Relaxed structures from a DFT study of the reaction SiCl4(g) + H* → SiCl3* + HCl(g) (exchange with a surface group; the two bonds swap partners) at a surface Ge atom next to Ge on H-covered Si(001)-2×1

They can include metastable forms and reference structures, such as a clean host or a free molecule. Learned potentials proposed many of the starting structures, and made any amorphous part.

A slab (Cl4Ge2H48Si111), relaxed in r2SCAN+rVV10 with the first 64 atoms held:
165
Lattice="15.3748 0 0 0 15.3748 0 0 0 27.5" pbc="T T F"
H 1.922 0.789 6
H 5.766 0.789 6
H 9.609 0.789 6
H 13.453 0.789 6
H 1.922 3.055 6
H 5.766 3.055 6
H 9.609 3.055 6
H 13.453 3.055 6
H 1.922 4.633 6
H 5.766 4.633 6
H 9.609 4.633 6
H 13.453 4.633 6
H 1.922 6.899 6
H 5.766 6.899 6
H 9.609 6.899 6
H 13.453 6.899 6
H 1.922 8.476 6
H 5.766 8.476 6
H 9.609 8.476 6
H 13.453 8.476 6
H 1.922 10.742 6
H 5.766 10.742 6
H 9.609 10.742 6
H 13.453 10.742 6
H 1.922 12.32 6
H 5.766 12.32 6
H 9.609 12.32 6
H 13.453 12.32 6
H 1.922 14.586 6
H 5.766 14.586 6
H 9.609 14.586 6
H 13.453 14.586 6
Si 1.922 1.922 6.968
Si 5.766 1.922 6.968
Si 9.609 1.922 6.968
Si 13.453 1.922 6.968
Si 1.922 5.766 6.968
Si 5.766 5.766 6.968
Si 9.609 5.766 6.968
Si 13.453 5.766 6.968
Si 1.922 9.609 6.968
Si 5.766 9.609 6.968
Si 9.609 9.609 6.968
Si 13.453 9.609 6.968
Si 1.922 13.453 6.968
Si 5.766 13.453 6.968
Si 9.609 13.453 6.968
Si 13.453 13.453 6.968
Si 0 1.922 8.327
Si 3.844 1.922 8.327
Si 7.687 1.922 8.327
Si 11.531 1.922 8.327
Si 0 5.766 8.327
Si 3.844 5.766 8.327
Si 7.687 5.766 8.327
Si 11.531 5.766 8.327
Si 0 9.609 8.327
Si 3.844 9.609 8.327
Si 7.687 9.609 8.327
Si 11.531 9.609 8.327
Si 0 13.453 8.327
Si 3.844 13.453 8.327
Si 7.687 13.453 8.327
Si 11.531 13.453 8.327
Si 3.877 0 9.684
Si 7.654 0 9.683
Si 11.564 0 9.683
Si 15.343 0 9.683
Si 3.876 3.843 9.683
Si 7.654 3.844 9.684
Si 11.563 3.843 9.683
Si 15.344 3.843 9.682
Si 3.878 7.687 9.686
Si 7.656 7.687 9.687
Si 11.561 7.687 9.687
Si 15.342 7.687 9.685
Si 3.876 11.532 9.683
Si 7.654 11.531 9.684
Si 11.563 11.532 9.682
Si 15.344 11.532 9.682
Si 1.922 0 10.958
Si 9.609 0 10.955
Si 1.923 3.843 10.957
Si 9.609 3.844 10.959
Si 1.923 7.687 10.961
Si 9.608 7.687 10.968
Si 1.923 11.531 10.958
Si 9.609 11.531 10.958
Si 5.765 0 11.126
Si 13.454 0 11.124
Si 5.764 3.843 11.126
Si 13.454 3.838 11.118
Si 5.767 7.687 11.132
Si 13.451 7.687 11.126
Si 5.764 11.532 11.126
Si 13.454 11.536 11.118
Si 1.922 1.922 12.274
Si 9.609 1.92 12.272
Si 1.923 5.763 12.275
Si 9.608 5.761 12.281
Si 1.923 9.611 12.275
Si 9.608 9.614 12.281
Si 1.922 13.453 12.274
Si 9.609 13.454 12.272
Si 5.765 1.921 12.528
Si 13.454 1.921 12.525
Si 5.762 5.762 12.532
Si 13.455 5.757 12.518
Si 5.762 9.612 12.532
Si 13.455 9.618 12.518
Si 5.765 13.453 12.528
Si 13.454 13.454 12.525
Si 0.109 1.921 13.767
Si 3.734 1.922 13.768
Si 7.797 1.917 13.766
Si 11.422 1.916 13.764
Si 7.792 5.739 13.771
Si 11.432 5.736 13.76
Si 0.105 5.76 13.761
Si 3.732 5.765 13.775
Si 0.105 9.614 13.761
Si 3.732 9.609 13.776
Si 7.792 9.637 13.77
Si 11.432 9.639 13.76
Si 0.109 13.453 13.767
Si 3.734 13.453 13.768
Si 7.797 13.459 13.766
Si 11.422 13.459 13.764
Si 0.717 0 14.987
Si 3.125 0 14.987
Si 8.406 0 14.987
Si 10.813 0 14.986
Si 0.714 3.843 14.987
Si 3.123 3.841 14.99
Si 8.408 3.828 14.994
Si 10.817 3.829 14.99
Si 0.698 7.687 14.974
Si 3.101 7.687 14.983
Ge 8.388 7.688 15.017
Ge 10.873 7.687 15.018
Si 0.714 11.531 14.987
Si 3.123 11.533 14.99
Si 8.407 11.547 14.994
Si 10.816 11.546 14.99
H 0.18 0 16.38
H 3.661 0.001 16.381
H 7.868 0 16.38
H 11.352 0 16.379
H 0.176 3.844 16.38
H 3.654 3.834 16.386
H 7.874 3.823 16.389
H 11.357 3.831 16.382
H 0.164 7.687 16.369
H 3.593 7.686 16.388
H 0.176 11.53 16.38
H 3.654 11.541 16.385
H 11.356 11.544 16.382
H 7.873 11.551 16.388
H 7.876 7.688 16.458
H 11.423 7.687 16.452
Cl 5.703 6.026 17.789
Cl 5.69 9.351 17.787
Si 6.045 7.691 18.891
Cl 7.967 7.699 19.52
Cl 4.812 7.685 20.493

A slab (Cl4Ge2H48Si111), relaxed in r2SCAN+rVV10 with the first 64 atoms held:
165
Lattice="15.3748 0 0 0 15.3748 0 0 0 27.5" pbc="T T F"
H 1.922 0.789 6
H 5.766 0.789 6
H 9.609 0.789 6
H 13.453 0.789 6
H 1.922 3.055 6
H 5.766 3.055 6
H 9.609 3.055 6
H 13.453 3.055 6
H 1.922 4.633 6
H 5.766 4.633 6
H 9.609 4.633 6
H 13.453 4.633 6
H 1.922 6.899 6
H 5.766 6.899 6
H 9.609 6.899 6
H 13.453 6.899 6
H 1.922 8.476 6
H 5.766 8.476 6
H 9.609 8.476 6
H 13.453 8.476 6
H 1.922 10.742 6
H 5.766 10.742 6
H 9.609 10.742 6
H 13.453 10.742 6
H 1.922 12.32 6
H 5.766 12.32 6
H 9.609 12.32 6
H 13.453 12.32 6
H 1.922 14.586 6
H 5.766 14.586 6
H 9.609 14.586 6
H 13.453 14.586 6
Si 1.922 1.922 6.968
Si 5.766 1.922 6.968
Si 9.609 1.922 6.968
Si 13.453 1.922 6.968
Si 1.922 5.766 6.968
Si 5.766 5.766 6.968
Si 9.609 5.766 6.968
Si 13.453 5.766 6.968
Si 1.922 9.609 6.968
Si 5.766 9.609 6.968
Si 9.609 9.609 6.968
Si 13.453 9.609 6.968
Si 1.922 13.453 6.968
Si 5.766 13.453 6.968
Si 9.609 13.453 6.968
Si 13.453 13.453 6.968
Si 0 1.922 8.327
Si 3.844 1.922 8.327
Si 7.687 1.922 8.327
Si 11.531 1.922 8.327
Si 0 5.766 8.327
Si 3.844 5.766 8.327
Si 7.687 5.766 8.327
Si 11.531 5.766 8.327
Si 0 9.609 8.327
Si 3.844 9.609 8.327
Si 7.687 9.609 8.327
Si 11.531 9.609 8.327
Si 0 13.453 8.327
Si 3.844 13.453 8.327
Si 7.687 13.453 8.327
Si 11.531 13.453 8.327
Si 3.876 0 9.684
Si 7.654 0 9.683
Si 11.565 0 9.683
Si 15.342 0 9.684
Si 3.875 3.843 9.683
Si 7.655 3.844 9.684
Si 11.564 3.843 9.684
Si 15.343 3.843 9.683
Si 3.877 7.687 9.685
Si 7.657 7.687 9.686
Si 11.562 7.687 9.687
Si 15.34 7.687 9.686
Si 3.875 11.532 9.683
Si 7.655 11.532 9.683
Si 11.564 11.531 9.684
Si 15.343 11.532 9.683
Si 1.922 0 10.958
Si 9.609 0 10.956
Si 1.922 3.844 10.958
Si 9.61 3.844 10.958
Si 1.922 7.687 10.958
Si 9.609 7.687 10.966
Si 1.922 11.531 10.958
Si 9.609 11.532 10.957
Si 5.765 0 11.125
Si 13.453 0 11.125
Si 5.764 3.841 11.122
Si 13.454 3.842 11.124
Si 5.767 7.687 11.128
Si 13.451 7.687 11.129
Si 5.763 11.534 11.122
Si 13.455 11.533 11.123
Si 1.922 1.922 12.274
Si 9.609 1.92 12.272
Si 1.922 5.765 12.274
Si 9.61 5.761 12.281
Si 1.922 9.609 12.274
Si 9.609 9.614 12.278
Si 1.922 13.453 12.274
Si 9.609 13.454 12.272
Si 5.764 1.921 12.526
Si 13.453 1.921 12.527
Si 5.763 5.76 12.524
Si 13.454 5.761 12.527
Si 5.763 9.615 12.524
Si 13.455 9.614 12.526
Si 5.765 13.454 12.527
Si 13.453 13.454 12.527
Si 0.109 1.922 13.768
Si 3.734 1.922 13.768
Si 7.796 1.915 13.763
Si 11.421 1.916 13.766
Si 7.791 5.738 13.763
Si 11.426 5.741 13.769
Si 0.11 5.765 13.768
Si 3.734 5.765 13.768
Si 0.11 9.61 13.768
Si 3.734 9.61 13.768
Si 7.791 9.636 13.762
Si 11.426 9.634 13.763
Si 0.109 13.453 13.768
Si 3.734 13.453 13.768
Si 7.796 13.458 13.765
Si 11.421 13.458 13.766
Si 0.718 0 14.987
Si 3.126 0 14.987
Si 8.405 0 14.986
Si 10.812 0 14.987
Si 0.718 3.843 14.988
Si 3.127 3.843 14.988
Si 8.401 3.828 14.991
Si 10.811 3.829 14.993
Si 0.718 7.687 14.987
Si 3.128 7.687 14.987
Ge 8.363 7.687 15.02
Ge 10.855 7.69 15.031
Si 0.718 11.532 14.988
Si 3.126 11.532 14.988
Si 8.404 11.544 14.992
Si 10.813 11.544 14.991
H 0.183 0 16.381
H 3.662 0 16.381
H 7.867 0.001 16.379
H 11.349 0 16.38
H 0.183 3.843 16.382
H 3.662 3.843 16.381
H 7.857 3.822 16.381
H 11.351 3.825 16.385
H 0.183 7.686 16.381
H 3.665 7.688 16.381
H 7.766 7.688 16.433
H 0.182 11.531 16.381
H 3.662 11.532 16.381
H 7.864 11.543 16.384
H 11.354 11.545 16.383
H 11.433 7.698 16.451
Cl 9.645 5.871 18.418
Cl 9.495 9.176 18.637
Cl 6.825 7.342 19.313
Si 8.842 7.431 19.429
Cl 9.408 7.327 21.367

A slab (Cl3Ge2H47Si111), relaxed in r2SCAN+rVV10 with the first 64 atoms held:
163
Lattice="15.3748 0 0 0 15.3748 0 0 0 27.5" pbc="T T F"
H 1.922 0.789 6
H 5.766 0.789 6
H 9.609 0.789 6
H 13.453 0.789 6
H 1.922 3.055 6
H 5.766 3.055 6
H 9.609 3.055 6
H 13.453 3.055 6
H 1.922 4.633 6
H 5.766 4.633 6
H 9.609 4.633 6
H 13.453 4.633 6
H 1.922 6.899 6
H 5.766 6.899 6
H 9.609 6.899 6
H 13.453 6.899 6
H 1.922 8.476 6
H 5.766 8.476 6
H 9.609 8.476 6
H 13.453 8.476 6
H 1.922 10.742 6
H 5.766 10.742 6
H 9.609 10.742 6
H 13.453 10.742 6
H 1.922 12.32 6
H 5.766 12.32 6
H 9.609 12.32 6
H 13.453 12.32 6
H 1.922 14.586 6
H 5.766 14.586 6
H 9.609 14.586 6
H 13.453 14.586 6
Si 1.922 1.922 6.968
Si 5.766 1.922 6.968
Si 9.609 1.922 6.968
Si 13.453 1.922 6.968
Si 1.922 5.766 6.968
Si 5.766 5.766 6.968
Si 9.609 5.766 6.968
Si 13.453 5.766 6.968
Si 1.922 9.609 6.968
Si 5.766 9.609 6.968
Si 9.609 9.609 6.968
Si 13.453 9.609 6.968
Si 1.922 13.453 6.968
Si 5.766 13.453 6.968
Si 9.609 13.453 6.968
Si 13.453 13.453 6.968
Si 0 1.922 8.327
Si 3.844 1.922 8.327
Si 7.687 1.922 8.327
Si 11.531 1.922 8.327
Si 0 5.766 8.327
Si 3.844 5.766 8.327
Si 7.687 5.766 8.327
Si 11.531 5.766 8.327
Si 0 9.609 8.327
Si 3.844 9.609 8.327
Si 7.687 9.609 8.327
Si 11.531 9.609 8.327
Si 0 13.453 8.327
Si 3.844 13.453 8.327
Si 7.687 13.453 8.327
Si 11.531 13.453 8.327
Si 3.877 0 9.683
Si 7.654 0 9.683
Si 11.567 0 9.681
Si 15.345 0 9.683
Si 3.874 3.843 9.683
Si 7.653 3.844 9.684
Si 11.563 3.843 9.683
Si 15.342 3.843 9.683
Si 3.877 7.687 9.687
Si 7.654 7.688 9.687
Si 11.561 7.687 9.687
Si 15.342 7.687 9.686
Si 3.875 11.532 9.683
Si 7.653 11.531 9.685
Si 11.565 11.532 9.682
Si 15.344 11.531 9.683
Si 9.612 0.001 10.95
Si 1.923 -0.001 10.959
Si 1.921 3.843 10.958
Si 9.609 3.845 10.958
Si 1.922 7.687 10.962
Si 9.607 7.688 10.966
Si 1.923 11.529 10.96
Si 9.611 11.534 10.955
Si 5.764 -0.001 11.125
Si 13.457 0.001 11.121
Si 5.762 3.842 11.124
Si 13.452 3.841 11.122
Si 5.766 7.688 11.132
Si 13.451 7.687 11.127
Si 5.762 11.532 11.125
Si 13.454 11.534 11.122
Si 1.923 1.921 12.275
Si 9.613 1.919 12.267
Si 1.92 5.763 12.275
Si 9.606 5.763 12.283
Si 1.926 9.609 12.28
Si 9.612 9.616 12.277
Si 1.924 13.452 12.274
Si 9.613 13.457 12.267
Si 5.764 1.92 12.526
Si 13.456 1.92 12.524
Si 5.754 5.761 12.53
Si 13.452 5.761 12.524
Si 5.755 9.615 12.532
Si 13.455 9.613 12.523
Si 5.764 13.453 12.527
Si 13.458 13.456 12.523
Si 0.111 1.921 13.767
Si 3.734 1.921 13.77
Si 7.8 1.913 13.757
Si 11.425 1.914 13.76
Si 7.783 5.727 13.765
Si 11.424 5.738 13.767
Si 0.104 5.76 13.765
Si 3.727 5.764 13.776
Si 0.107 9.611 13.765
Si 3.731 9.605 13.787
Si 11.428 9.638 13.765
Si 7.791 9.653 13.755
Si 0.111 13.453 13.767
Si 3.734 13.451 13.77
Si 7.801 13.462 13.758
Si 11.427 13.463 13.759
Si 0.718 -0.001 14.987
Si 3.126 -0.001 14.988
Si 8.408 0.001 14.983
Si 10.815 0.001 14.984
Si 0.715 3.842 14.988
Si 3.124 3.841 14.993
Si 8.411 3.817 14.992
Si 10.817 3.824 14.988
Si 0.701 7.685 14.98
Si 3.105 7.681 14.996
Ge 8.363 7.692 15.003
Ge 10.861 7.689 15.035
Si 0.714 11.531 14.988
Si 3.122 11.533 14.996
Si 8.418 11.557 14.989
Si 10.823 11.552 14.986
H 0.18 -0.001 16.38
H 3.661 0 16.382
H 7.868 0.001 16.375
H 11.354 0 16.376
H 0.175 3.841 16.38
H 3.657 3.839 16.388
H 7.886 3.788 16.386
H 11.356 3.827 16.381
H 0.161 7.684 16.372
H 3.603 7.664 16.4
H 0.173 11.532 16.38
H 3.65 11.544 16.392
H 11.361 11.55 16.378
H 7.899 11.579 16.385
H 11.391 7.69 16.474
Si 7.312 7.78 17.127
Cl 5.997 9.358 17.211
Cl 6.21 6.089 17.496
Cl 8.655 8.014 18.652

A slab (Cl4Ge2H48Si111), relaxed in r2SCAN+rVV10 with the first 64 atoms held:
165
Lattice="15.3748 0 0 0 15.3748 0 0 0 27.5" pbc="T T F"
H 1.922 0.789 6
H 5.766 0.789 6
H 9.609 0.789 6
H 13.453 0.789 6
H 1.922 3.055 6
H 5.766 3.055 6
H 9.609 3.055 6
H 13.453 3.055 6
H 1.922 4.633 6
H 5.766 4.633 6
H 9.609 4.633 6
H 13.453 4.633 6
H 1.922 6.899 6
H 5.766 6.899 6
H 9.609 6.899 6
H 13.453 6.899 6
H 1.922 8.476 6
H 5.766 8.476 6
H 9.609 8.476 6
H 13.453 8.476 6
H 1.922 10.742 6
H 5.766 10.742 6
H 9.609 10.742 6
H 13.453 10.742 6
H 1.922 12.32 6
H 5.766 12.32 6
H 9.609 12.32 6
H 13.453 12.32 6
H 1.922 14.586 6
H 5.766 14.586 6
H 9.609 14.586 6
H 13.453 14.586 6
Si 1.922 1.922 6.968
Si 5.766 1.922 6.968
Si 9.609 1.922 6.968
Si 13.453 1.922 6.968
Si 1.922 5.766 6.968
Si 5.766 5.766 6.968
Si 9.609 5.766 6.968
Si 13.453 5.766 6.968
Si 1.922 9.609 6.968
Si 5.766 9.609 6.968
Si 9.609 9.609 6.968
Si 13.453 9.609 6.968
Si 1.922 13.453 6.968
Si 5.766 13.453 6.968
Si 9.609 13.453 6.968
Si 13.453 13.453 6.968
Si 0 1.922 8.327
Si 3.844 1.922 8.327
Si 7.687 1.922 8.327
Si 11.531 1.922 8.327
Si 0 5.766 8.327
Si 3.844 5.766 8.327
Si 7.687 5.766 8.327
Si 11.531 5.766 8.327
Si 0 9.609 8.327
Si 3.844 9.609 8.327
Si 7.687 9.609 8.327
Si 11.531 9.609 8.327
Si 0 13.453 8.327
Si 3.844 13.453 8.327
Si 7.687 13.453 8.327
Si 11.531 13.453 8.327
Si 3.876 0 9.684
Si 7.653 0 9.683
Si 11.564 0 9.683
Si 15.343 0 9.683
Si 3.877 3.843 9.684
Si 7.654 3.844 9.685
Si 11.562 3.843 9.682
Si 15.344 3.842 9.681
Si 3.879 7.687 9.687
Si 7.656 7.687 9.688
Si 11.56 7.687 9.687
Si 15.343 7.687 9.685
Si 3.877 11.531 9.684
Si 7.654 11.531 9.685
Si 11.562 11.532 9.683
Si 15.344 11.532 9.681
Si 1.922 0 10.958
Si 9.609 0 10.955
Si 1.923 3.843 10.957
Si 9.609 3.844 10.959
Si 1.923 7.687 10.961
Si 9.608 7.688 10.969
Si 1.923 11.532 10.957
Si 9.608 11.53 10.96
Si 5.765 0 11.126
Si 13.454 0 11.123
Si 5.765 3.844 11.127
Si 13.455 3.837 11.117
Si 5.768 7.688 11.133
Si 13.451 7.687 11.125
Si 5.765 11.531 11.128
Si 13.455 11.537 11.117
Si 1.922 1.922 12.274
Si 9.609 1.92 12.272
Si 1.923 5.763 12.274
Si 9.609 5.761 12.282
Si 1.923 9.612 12.275
Si 9.607 9.613 12.284
Si 1.921 13.453 12.273
Si 9.609 13.454 12.272
Si 5.765 1.921 12.528
Si 13.454 1.92 12.524
Si 5.764 5.763 12.534
Si 13.456 5.755 12.515
Si 5.764 9.612 12.536
Si 13.456 9.619 12.515
Si 5.764 13.453 12.528
Si 13.454 13.455 12.524
Si 0.109 1.921 13.766
Si 3.733 1.922 13.768
Si 7.797 1.916 13.766
Si 11.423 1.915 13.763
Si 7.794 5.74 13.775
Si 11.435 5.735 13.757
Si 0.104 5.759 13.759
Si 3.732 5.763 13.774
Si 0.104 9.615 13.759
Si 3.732 9.612 13.776
Si 7.794 9.633 13.778
Si 11.435 9.639 13.758
Si 0.108 13.454 13.765
Si 3.733 13.453 13.768
Si 7.797 13.458 13.765
Si 11.423 13.459 13.763
Si 0.716 0 14.986
Si 3.124 0 14.987
Si 8.407 -0.001 14.987
Si 10.815 0 14.986
Si 0.714 3.843 14.987
Si 3.122 3.841 14.991
Si 8.409 3.827 14.994
Si 10.818 3.829 14.99
Si 0.694 7.687 14.972
Si 3.096 7.687 14.975
Ge 8.4 7.685 15.028
Ge 10.881 7.687 15.014
Si 0.712 11.532 14.986
Si 3.12 11.535 14.992
Si 8.41 11.549 14.995
Si 10.819 11.546 14.989
H 0.18 -0.001 16.38
H 3.659 -0.001 16.381
H 7.87 -0.001 16.38
H 11.353 0 16.378
H 0.176 3.845 16.38
H 3.652 3.834 16.386
H 7.875 3.821 16.388
H 11.358 3.831 16.381
H 0.166 7.686 16.368
H 3.577 7.685 16.382
H 11.437 7.687 16.445
H 0.174 11.531 16.378
H 3.648 11.546 16.388
H 11.36 11.545 16.381
H 7.878 11.558 16.39
H 7.905 7.679 16.475
Cl 5.748 9.385 17.645
Cl 5.723 6.056 17.735
Si 5.441 7.753 18.805
Cl 3.551 7.786 19.521
Cl 6.752 7.786 20.345

A slab (Cl4Ge2H48Si111), relaxed in r2SCAN+rVV10 with the first 64 atoms held:
165
Lattice="15.3748 0 0 0 15.3748 0 0 0 27.5" pbc="T T F"
H 1.922 0.789 6
H 5.766 0.789 6
H 9.609 0.789 6
H 13.453 0.789 6
H 1.922 3.055 6
H 5.766 3.055 6
H 9.609 3.055 6
H 13.453 3.055 6
H 1.922 4.633 6
H 5.766 4.633 6
H 9.609 4.633 6
H 13.453 4.633 6
H 1.922 6.899 6
H 5.766 6.899 6
H 9.609 6.899 6
H 13.453 6.899 6
H 1.922 8.476 6
H 5.766 8.476 6
H 9.609 8.476 6
H 13.453 8.476 6
H 1.922 10.742 6
H 5.766 10.742 6
H 9.609 10.742 6
H 13.453 10.742 6
H 1.922 12.32 6
H 5.766 12.32 6
H 9.609 12.32 6
H 13.453 12.32 6
H 1.922 14.586 6
H 5.766 14.586 6
H 9.609 14.586 6
H 13.453 14.586 6
Si 1.922 1.922 6.968
Si 5.766 1.922 6.968
Si 9.609 1.922 6.968
Si 13.453 1.922 6.968
Si 1.922 5.766 6.968
Si 5.766 5.766 6.968
Si 9.609 5.766 6.968
Si 13.453 5.766 6.968
Si 1.922 9.609 6.968
Si 5.766 9.609 6.968
Si 9.609 9.609 6.968
Si 13.453 9.609 6.968
Si 1.922 13.453 6.968
Si 5.766 13.453 6.968
Si 9.609 13.453 6.968
Si 13.453 13.453 6.968
Si 0 1.922 8.327
Si 3.844 1.922 8.327
Si 7.687 1.922 8.327
Si 11.531 1.922 8.327
Si 0 5.766 8.327
Si 3.844 5.766 8.327
Si 7.687 5.766 8.327
Si 11.531 5.766 8.327
Si 0 9.609 8.327
Si 3.844 9.609 8.327
Si 7.687 9.609 8.327
Si 11.531 9.609 8.327
Si 0 13.453 8.327
Si 3.844 13.453 8.327
Si 7.687 13.453 8.327
Si 11.531 13.453 8.327
Si 3.876 0 9.684
Si 7.654 0 9.683
Si 11.565 0 9.683
Si 15.342 0 9.684
Si 3.875 3.843 9.683
Si 7.655 3.843 9.684
Si 11.564 3.843 9.684
Si 15.343 3.843 9.683
Si 3.877 7.687 9.685
Si 7.657 7.687 9.686
Si 11.562 7.687 9.687
Si 15.341 7.687 9.685
Si 3.875 11.532 9.683
Si 7.655 11.532 9.683
Si 11.564 11.531 9.683
Si 15.343 11.532 9.683
Si 1.922 0 10.958
Si 9.609 -0.001 10.956
Si 1.922 3.844 10.958
Si 9.61 3.843 10.958
Si 1.922 7.687 10.958
Si 9.609 7.687 10.966
Si 1.922 11.531 10.958
Si 9.61 11.532 10.957
Si 5.765 0 11.125
Si 13.453 0 11.126
Si 5.764 3.841 11.122
Si 13.454 3.842 11.124
Si 5.767 7.687 11.128
Si 13.451 7.687 11.129
Si 5.764 11.534 11.122
Si 13.455 11.533 11.123
Si 1.922 1.922 12.275
Si 9.609 1.92 12.272
Si 1.922 5.765 12.274
Si 9.611 5.761 12.281
Si 1.922 9.609 12.274
Si 9.609 9.614 12.277
Si 1.922 13.453 12.274
Si 9.609 13.454 12.273
Si 5.765 1.921 12.526
Si 13.453 1.922 12.528
Si 5.763 5.76 12.524
Si 13.454 5.761 12.528
Si 5.763 9.614 12.524
Si 13.455 9.614 12.526
Si 5.765 13.453 12.527
Si 13.453 13.454 12.527
Si 0.109 1.922 13.768
Si 3.735 1.922 13.768
Si 7.796 1.916 13.763
Si 11.421 1.917 13.766
Si 7.791 5.738 13.762
Si 11.426 5.741 13.77
Si 0.11 5.765 13.768
Si 3.734 5.765 13.767
Si 0.11 9.61 13.768
Si 3.734 9.61 13.768
Si 7.791 9.636 13.761
Si 11.426 9.635 13.763
Si 0.109 13.453 13.768
Si 3.734 13.453 13.768
Si 7.796 13.458 13.766
Si 11.422 13.459 13.766
Si 0.718 0 14.988
Si 3.126 0 14.987
Si 8.404 0 14.986
Si 10.812 0 14.987
Si 0.718 3.843 14.988
Si 3.127 3.844 14.988
Si 8.401 3.828 14.992
Si 10.811 3.829 14.993
Si 0.719 7.687 14.987
Si 3.128 7.687 14.986
Ge 8.363 7.687 15.019
Ge 10.854 7.69 15.03
Si 0.718 11.532 14.988
Si 3.126 11.531 14.988
Si 8.404 11.544 14.991
Si 10.813 11.544 14.991
H 0.183 -0.001 16.381
H 3.662 0 16.381
H 7.866 0.001 16.379
H 11.349 0.001 16.38
H 0.183 3.844 16.382
H 3.663 3.845 16.381
H 7.856 3.822 16.381
H 11.351 3.824 16.386
H 0.184 7.687 16.381
H 3.665 7.687 16.38
H 7.768 7.69 16.432
H 0.182 11.531 16.382
H 3.662 11.531 16.381
H 7.864 11.543 16.384
H 11.353 11.543 16.383
H 11.431 7.7 16.452
Cl 9.65 5.852 18.413
Cl 9.484 9.154 18.658
Cl 6.816 7.305 19.301
Si 8.832 7.401 19.43
Cl 9.386 7.286 21.371
